Relaxed structures: R-3m RbNdSe2(0001) on Pbca ZnAs(001)

8 cells of RbNdSe2(0001) on 3 of ZnAs(001), with [1-100] along [010]; the film is strained by −2.3% and −4.1% in the plane and +2.7% along its normal. The learned potential PET-MAD placed the film on the substrate, for up to three pairs of terminations. DFT then relaxed up to 6 Å on each side of the interface, with the rest of the substrate held and the rest of the film rigid, and the same atoms of each slab alone.

The interface (72 As, 24 Nd, 24 Rb, 48 Se and 72 Zn atoms), relaxed in r2SCAN+rVV10:
240
Lattice="0 7.2148 0 -16.9828 0 0 0 0 60.48" pbc="T T F"
As -12.095 0.39 6.565
As -6.434 0.39 6.565
As -0.773 0.39 6.565
As -13.383 4 6.563
As -7.722 4 6.563
As -2.061 4 6.563
Zn -11.392 2.583 7.117
Zn -5.731 2.583 7.117
Zn -0.07 2.583 7.117
Zn -14.089 6.191 7.113
Zn -8.428 6.191 7.113
Zn -2.767 6.191 7.113
As -14.902 3.061 8.223
As -9.241 3.061 8.223
As -3.58 3.061 8.223
As -16.239 6.665 8.225
As -10.578 6.665 8.225
As -4.917 6.665 8.225
Zn -13.678 1.008 8.528
Zn -8.017 1.008 8.528
Zn -2.356 1.008 8.528
Zn -11.811 4.617 8.526
Zn -6.15 4.617 8.526
Zn -0.489 4.617 8.526
Zn -16.707 0.868 10.203
Zn -11.046 0.868 10.203
Zn -5.385 0.868 10.203
Zn -14.428 4.474 10.204
Zn -8.767 4.474 10.204
Zn -3.106 4.474 10.204
As -12.119 3.087 10.467
As -6.458 3.087 10.467
As -0.797 3.087 10.467
As -13.355 6.692 10.469
As -7.694 6.692 10.469
As -2.034 6.692 10.469
As -14.93 0.534 11.981
As -9.269 0.534 11.981
As -3.608 0.534 11.981
As -16.206 4.141 11.981
As -10.545 4.141 11.981
As -4.884 4.141 11.981
Zn -13.932 2.771 12.222
Zn -8.271 2.771 12.222
Zn -2.61 2.771 12.222
Zn -11.542 6.379 12.222
Zn -5.881 6.379 12.222
Zn -0.22 6.379 12.222
Zn -16.763 2.771 13.977
Zn -11.102 2.771 13.977
Zn -5.441 2.771 13.977
Zn -14.373 6.379 13.977
Zn -8.712 6.379 13.977
Zn -3.051 6.379 13.977
As -12.099 0.534 14.218
As -6.438 0.534 14.218
As -0.777 0.534 14.218
As -13.375 4.141 14.218
As -7.714 4.141 14.218
As -2.053 4.141 14.218
As -14.93 3.074 15.747
As -9.269 3.074 15.747
As -3.608 3.074 15.747
As -16.206 6.681 15.747
As -10.545 6.681 15.747
As -4.884 6.681 15.747
Zn -13.932 0.836 15.987
Zn -8.271 0.836 15.987
Zn -2.61 0.836 15.987
Zn -11.542 4.444 15.987
Zn -5.881 4.444 15.987
Zn -0.22 4.444 15.987
Zn -16.763 0.836 17.743
Zn -11.102 0.836 17.743
Zn -5.441 0.836 17.743
Zn -14.373 4.444 17.743
Zn -8.712 4.444 17.743
Zn -3.051 4.444 17.743
As -12.099 3.074 17.983
As -6.438 3.074 17.983
As -0.777 3.074 17.983
As -13.375 6.681 17.983
As -7.714 6.681 17.983
As -2.053 6.681 17.983
As -14.93 0.534 19.512
As -9.269 0.534 19.512
As -3.608 0.534 19.512
As -16.206 4.141 19.512
As -10.545 4.141 19.512
As -4.884 4.141 19.512
Zn -13.932 2.771 19.752
Zn -8.271 2.771 19.752
Zn -2.61 2.771 19.752
Zn -11.542 6.379 19.752
Zn -5.881 6.379 19.752
Zn -0.22 6.379 19.752
Zn -16.763 2.771 21.508
Zn -11.102 2.771 21.508
Zn -5.441 2.771 21.508
Zn -14.373 6.379 21.508
Zn -8.712 6.379 21.508
Zn -3.051 6.379 21.508
As -12.099 0.534 21.748
As -6.438 0.534 21.748
As -0.777 0.534 21.748
As -13.375 4.141 21.748
As -7.714 4.141 21.748
As -2.053 4.141 21.748
As -14.946 3.056 23.26
As -9.285 3.063 23.263
As -3.624 3.057 23.263
As -16.191 6.663 23.262
As -10.526 6.67 23.267
As -4.867 6.67 23.269
Zn -13.869 0.835 23.523
Zn -8.2 0.842 23.527
Zn -2.543 0.832 23.532
Zn -5.95 4.448 23.529
Zn -0.287 4.446 23.526
Zn -11.611 4.453 23.523
Zn -16.49 1.015 25.174
Zn -5.175 1.032 25.18
Zn -10.772 1.058 25.167
Zn -14.709 4.668 25.164
Zn -9.025 4.677 25.156
Zn -3.392 4.686 25.154
As -12.072 3.068 25.494
As -6.42 3.078 25.519
As -0.755 3.06 25.496
As -13.395 6.664 25.499
As -7.723 6.682 25.518
As -2.08 6.675 25.53
Zn -14.27 2.599 26.475
Zn -8.609 2.637 26.544
Zn -2.964 2.61 26.456
Zn -16.912 6.213 26.642
Zn -5.578 6.231 26.64
Zn -11.241 6.263 26.61
As -14.917 0.414 27.135
As -10.569 4.063 27.139
As -9.234 0.436 27.17
As -3.605 0.443 27.169
As -16.237 4.009 27.172
As -4.894 4.034 27.174
Rb -6.323 2.109 29.953
Rb -2.015 2.249 29.996
Rb -10.614 2.098 30.069
Rb -14.805 2.237 30.112
Se -4.195 3.354 32.144
Se -2.058 6.959 32.148
Se -8.441 3.338 32.158
Se -16.929 3.376 32.213
Se -12.679 3.359 32.225
Se -14.802 6.944 32.194
Se -10.571 6.919 32.204
Se -6.32 6.937 32.156
Nd -16.935 0.916 33.832
Nd -8.433 0.902 33.822
Nd -4.193 0.913 33.797
Nd -10.546 4.534 33.847
Nd -6.315 4.539 33.799
Nd -2.084 4.56 33.819
Nd -12.683 0.905 33.855
Nd -14.806 4.557 33.863
Se -14.812 2.117 35.532
Se -10.547 2.107 35.529
Se -6.309 2.118 35.501
Se -2.083 2.126 35.505
Se -16.946 5.722 35.527
Se -12.674 5.71 35.542
Se -8.42 5.709 35.518
Se -4.203 5.722 35.503
Rb -16.929 3.293 37.89
Rb -12.684 3.293 37.89
Rb -8.438 3.293 37.89
Rb -4.192 3.293 37.89
Rb -14.806 6.9 37.89
Rb -10.561 6.9 37.89
Rb -6.315 6.9 37.89
Rb -2.069 6.9 37.89
Se -16.93 0.897 40.277
Se -12.684 0.897 40.277
Se -8.438 0.897 40.277
Se -4.193 0.897 40.277
Se -14.807 4.505 40.277
Se -10.561 4.505 40.277
Se -6.316 4.505 40.277
Se -2.07 4.505 40.277
Nd -14.807 2.091 41.959
Nd -10.561 2.091 41.959
Nd -6.315 2.091 41.959
Nd -2.07 2.091 41.959
Nd -16.93 5.698 41.959
Nd -12.684 5.698 41.959
Nd -8.438 5.698 41.959
Nd -4.192 5.698 41.959
Se -16.929 3.285 43.64
Se -12.684 3.285 43.64
Se -8.438 3.285 43.64
Se -4.192 3.285 43.64
Se -14.806 6.892 43.64
Se -10.561 6.892 43.64
Se -6.315 6.892 43.64
Se -2.069 6.892 43.64
Rb -16.929 0.888 46.027
Rb -12.684 0.888 46.027
Rb -8.438 0.888 46.027
Rb -4.192 0.888 46.027
Rb -14.806 4.495 46.027
Rb -10.561 4.495 46.027
Rb -6.315 4.495 46.027
Rb -2.069 4.495 46.027
Se -14.807 2.1 48.413
Se -10.561 2.1 48.413
Se -6.316 2.1 48.413
Se -2.07 2.1 48.413
Se -16.93 5.707 48.413
Se -12.684 5.707 48.413
Se -8.438 5.707 48.413
Se -4.193 5.707 48.413
Nd -16.933 3.301 50.135
Nd -12.687 3.301 50.135
Nd -8.441 3.301 50.135
Nd -4.195 3.301 50.135
Nd -14.81 6.88 50.136
Nd -10.564 6.88 50.136
Nd -6.318 6.88 50.136
Nd -2.073 6.88 50.136
Se -14.807 4.49 51.842
Se -10.561 4.49 51.842
Se -6.316 4.49 51.842
Se -2.07 4.49 51.842
Se -16.931 0.855 51.855
Se -12.686 0.855 51.855
Se -8.44 0.855 51.855
Se -4.194 0.855 51.855
Rb -14.809 2.068 53.942
Rb -10.563 2.068 53.942
Rb -6.318 2.068 53.942
Rb -2.072 2.068 53.942

The strained slab of R-3m RbNdSe2(0001) alone (24 Nd, 24 Rb and 48 Se atoms), relaxed in r2SCAN+rVV10:
96
Lattice="0 7.2148 0 -16.9828 0 0 0 0 38.4" pbc="T T F"
Rb -10.562 2.141 7.349
Rb -6.314 2.141 7.348
Rb -2.064 2.145 7.348
Rb -14.803 2.142 7.35
Se -16.926 3.353 9.388
Se -12.682 3.353 9.389
Se -8.437 3.352 9.387
Se -4.19 3.352 9.386
Se -14.804 6.924 9.392
Se -10.559 6.924 9.392
Se -6.314 6.924 9.39
Se -2.067 6.924 9.39
Nd -16.927 0.898 11.059
Nd -12.681 0.898 11.06
Nd -8.436 0.898 11.059
Nd -4.19 0.898 11.057
Nd -14.804 4.543 11.066
Nd -10.558 4.542 11.065
Nd -6.313 4.542 11.064
Nd -2.068 4.542 11.064
Se -14.805 2.112 12.728
Se -10.559 2.112 12.727
Se -6.313 2.112 12.726
Se -2.068 2.112 12.726
Se -16.928 5.706 12.736
Se -12.681 5.705 12.737
Se -8.435 5.705 12.735
Se -4.191 5.705 12.734
Rb -16.927 3.282 15.116
Rb -12.681 3.282 15.116
Rb -8.436 3.282 15.116
Rb -4.19 3.282 15.116
Rb -14.804 6.89 15.116
Rb -10.559 6.89 15.116
Rb -6.313 6.89 15.116
Rb -2.067 6.89 15.116
Se -16.928 0.887 17.502
Se -12.682 0.887 17.502
Se -8.436 0.887 17.502
Se -4.19 0.887 17.502
Se -14.805 4.494 17.502
Se -10.559 4.494 17.502
Se -6.313 4.494 17.502
Se -2.068 4.494 17.502
Nd -14.804 2.08 19.184
Nd -10.559 2.08 19.184
Nd -6.313 2.08 19.184
Nd -2.067 2.08 19.184
Nd -16.927 5.688 19.184
Nd -12.682 5.688 19.184
Nd -8.436 5.688 19.184
Nd -4.19 5.688 19.184
Se -16.927 3.274 20.866
Se -12.681 3.274 20.866
Se -8.435 3.274 20.866
Se -4.19 3.274 20.866
Se -14.804 6.881 20.866
Se -10.558 6.881 20.866
Se -6.313 6.881 20.866
Se -2.067 6.881 20.866
Rb -16.927 0.877 23.253
Rb -12.681 0.877 23.253
Rb -8.436 0.877 23.253
Rb -4.19 0.877 23.253
Rb -14.804 4.485 23.253
Rb -10.559 4.485 23.253
Rb -6.313 4.485 23.253
Rb -2.067 4.485 23.253
Se -14.805 2.089 25.639
Se -10.559 2.089 25.639
Se -6.313 2.089 25.639
Se -2.068 2.089 25.639
Se -16.928 5.696 25.639
Se -12.682 5.696 25.639
Se -8.436 5.696 25.639
Se -4.19 5.696 25.639
Nd -16.93 3.29 27.361
Nd -12.685 3.29 27.361
Nd -8.439 3.29 27.361
Nd -4.193 3.29 27.361
Nd -14.807 6.869 27.362
Nd -10.562 6.869 27.362
Nd -6.316 6.869 27.362
Nd -2.07 6.869 27.362
Se -16.929 0.845 29.081
Se -12.684 0.845 29.081
Se -8.438 0.845 29.081
Se -4.192 0.845 29.081
Se -14.805 4.479 29.067
Se -10.559 4.479 29.067
Se -6.313 4.479 29.067
Se -2.068 4.479 29.067
Rb -14.807 2.058 31.168
Rb -10.561 2.058 31.168
Rb -6.315 2.058 31.168
Rb -2.07 2.058 31.168
